Relaxed structures from a DFT study of the aqueous cleavage of the Si-Ge bond of SiH(GeH3)2-GeH3 (a cluster model of SiGe) by HF2⁻; 3 further explicit waters

They can include metastable forms and fragments. Learned potentials proposed many of the starting structures.

The reactants' complex (2 F, 3 Ge, 17 H, 3 O and 1 Si atoms, charge -1, singlet), relaxed in B3LYP-D4 in a continuum of water:
26
pbc="F F F"
Ge -2.416 0.906 0.322
Si -0.802 -0.396 -0.867
Ge -1.346 -0.455 -3.192
Ge -0.775 -2.611 0.029
F 3.446 -0.479 -0.267
F 2.415 -1.403 1.55
O 0.843 2.604 1.47
O 0.616 0.158 2.688
O 2.829 2.18 -0.474
H -3.843 0.577 -0.165
H -2.352 0.618 1.837
H -2.174 2.418 0.115
H 0.538 0.221 -0.698
H -0.332 -1.308 -3.985
H -2.747 -1.07 -3.392
H -1.356 0.964 -3.801
H -2.086 -3.339 -0.34
H -0.665 -2.588 1.568
H 0.402 -3.437 -0.53
H 2.94 -0.936 0.618
H 0.707 1.72 1.896
H 0 2.803 1.035
H -0.258 -0.238 2.549
H 1.256 -0.459 2.25
H 2.123 2.327 0.195
H 3.038 1.224 -0.409

The products' complex (2 F, 3 Ge, 17 H, 3 O and 1 Si atoms, charge -1, singlet), relaxed in B3LYP-D4 in a continuum of water:
26
pbc="F F F"
Ge -1.018 1.336 0.37
Si -1.196 -1.046 0.142
Ge 0.634 -2.446 0.795
Ge -0.164 -0.113 4.297
F -0.252 -0.851 -1.502
F -2.088 -1.258 1.627
O 0.986 2.184 -3.773
O -1.217 0.401 -3.746
O 2.005 0.586 -1.773
H -1.837 1.919 1.548
H -1.482 2.08 -0.907
H 0.45 1.775 0.601
H -2.3 -1.612 -0.676
H 1.958 -1.644 0.857
H 0.88 -3.578 -0.237
H 0.468 -3.133 2.172
H 0.612 0.038 2.98
H -1.459 0.714 4.237
H 0.707 0.397 5.462
H 1.21 0.019 -1.637
H -0.501 1.064 -3.854
H 1.556 2.096 -4.552
H -0.506 -1.593 4.534
H -0.948 -0.09 -2.942
H 2.071 1.101 -0.954
H 1.433 1.654 -3.068

An intermediate (2 F, 3 Ge, 17 H, 3 O and 1 Si atoms, charge -1, singlet), relaxed in B3LYP-D4 in a continuum of water:
26
pbc="F F F"
Ge -1.233 0.925 -1.017
Si -1.712 -0.895 0.463
Ge -2.563 -2.295 -1.496
Ge 0.029 -2.485 0.873
F -1.211 0.116 1.952
F 1.376 3.347 1.639
O 1.246 1.018 2.092
O 2.386 2.876 -0.881
O 2.421 0.202 -0.198
H -0.156 0.492 -2.042
H -2.48 1.314 -1.85
H -0.722 2.224 -0.348
H -3.051 -1.036 1.1
H -3.045 -3.741 -1.12
H -3.83 -1.714 -2.215
H -1.607 -2.579 -2.706
H 0.964 -2.176 2.069
H 0.93 -2.602 -0.382
H -0.548 -3.902 1.115
H 1.289 2.312 1.866
H 0.306 0.696 2.073
H 1.676 0.61 1.291
H 3.267 3.273 -0.96
H 2.048 3.177 -0.009
H 2.444 1.119 -0.566
H 1.776 -0.275 -0.744

An intermediate (2 F, 3 Ge, 17 H, 3 O and 1 Si atoms, charge -1, singlet), relaxed in B3LYP-D4 in a continuum of water:
26
pbc="F F F"
Ge -1.372 -2.056 -0.676
Si 0.09 -0.489 -1.737
Ge 2.019 -1.458 -2.769
Ge -2.248 1.948 0.773
F 1.58 -1.511 0.312
F -0.781 0.174 -2.985
O 1.415 2.6 1.065
O -0.992 -0.052 3.186
O 1.473 0.078 2.085
H -0.814 -3.487 -0.826
H -2.768 -2.023 -1.339
H -1.545 -1.763 0.825
H 0.428 0.676 -0.893
H 2.139 -2.956 -2.425
H 3.314 -0.754 -2.312
H 1.932 -1.333 -4.308
H -2.568 1.247 -0.631
H -1.129 2.925 0.145
H -3.415 3.038 0.64
H -1.461 0.548 2.54
H 0.497 2.708 0.742
H 1.49 0.995 1.702
H 0.581 0.001 2.524
H -1.362 -0.931 3.001
H 1.531 -0.807 1.091
H 1.964 2.682 0.27

An intermediate (2 F, 3 Ge, 17 H, 3 O and 1 Si atoms, charge -1, singlet), relaxed in B3LYP-D4 in a continuum of water:
26
pbc="F F F"
Ge 0.745 -1.92 -0.735
Si 2.537 -0.411 -1.26
Ge 2.007 1.839 -1.902
Ge -3.528 -0.819 1.01
F 2.512 0.136 0.556
F 2.607 -0.919 -2.936
O -1.205 1.954 0.084
O -0.691 -1.041 2.767
O 0.484 0.983 1.765
H 0.58 -3.048 -1.784
H -0.614 -1.184 -0.668
H 0.923 -2.611 0.64
H 3.945 -0.808 -1.014
H 0.538 1.93 -2.398
H 2.872 2.336 -3.087
H 2.141 2.883 -0.768
H -5.044 -0.473 1.389
H -3.912 -1.855 -0.146
H -3.397 0.421 -0.012
H -0.245 -1.831 2.416
H -0.844 1.943 -0.819
H -0.169 1.369 1.075
H 0.022 0.153 2.186
H -1.589 -1.041 2.315
H 1.309 0.654 1.27
H -1.986 1.359 0.054
